Fr2CsScF6 (I4/m)

This crystal was built from Fr3LuF6 (I4/m; itself a constructed crystal) by replacing Lu by Sc, then replacing 33.3% of the Fr by Cs in an ordered pattern.

How was it computed?
The geometry is from r2SCAN (our DFT code, 500 eV cutoff) under symmetry constraints. Single-point runs followed with the hybrid HSE06 (VASP). Values from PBEsol (our DFT code) follow a separate relaxation.

Computing times, on virtual CPUs of a shared AMD EPYC server
Method | k-points | One run
r2SCAN (our DFT code) | 5×5×5 | 60 s on 1 CPU
PBEsol (our DFT code) | 5×5×5 | 42 s on 1 CPU
r2SCAN+SOC (our DFT code) | 5×5×5 | 2.1 min on 4 CPUs
DD-r2SCANH (VASP) | 3×3×3 | not given
HSE06 (VASP) | 3×3×3 | not given
One run is the wall time to compute the 10-atom cell from scratch, at fixed geometry with those k-points, plus any analysis of its bands, orbitals and charges, which differs between methods. One run of DD-r2SCANH (VASP) leaves out the run for its permittivity.

What does the calculation predict?
Property | r2SCAN | HSE06 | PBEsol
Band gap (eV) | 6.87 | 8.02 | 6.02
Formation energy (eV/atom) | −3.526 | n/a | −3.267
Volume per atom (Å³) | 22.57 | n/a | 22.03
Mean static permittivity | 9.3 | n/a | 10.8
Harmonic-mean electron mass (m_e) | 0.415 | n/a | 0.402
Long-wavelength refractive index | 1.53 | n/a | 1.57

In r2SCAN the gap is indirect; the valence edge is mainly F p. The hybrid DD-r2SCANH in the program VASP disagrees on the band gap, giving 10.93 eV.

What is known of its stability?
At 0 K, r2SCAN finds no imaginary vibration at the zone centre, though PBEsol finds it unstable against strain.

Where are the atoms?
data_Fr2CsScF6
_symmetry_space_group_name_H-M 'I4/m'
_symmetry_Int_Tables_number 87
_cell_length_a 6.782
_cell_length_b 6.782
_cell_length_c 9.815
_cell_angle_alpha 90
_cell_angle_beta 90
_cell_angle_gamma 90
loop_
_atom_site_label
_atom_site_fract_x
_atom_site_fract_y
_atom_site_fract_z
F1 0 0 0.2933
F2 0.2444 0.3462 0
Sc1 0 0 0.5
Cs1 0 0 0
Fr1 0 0.5 0.25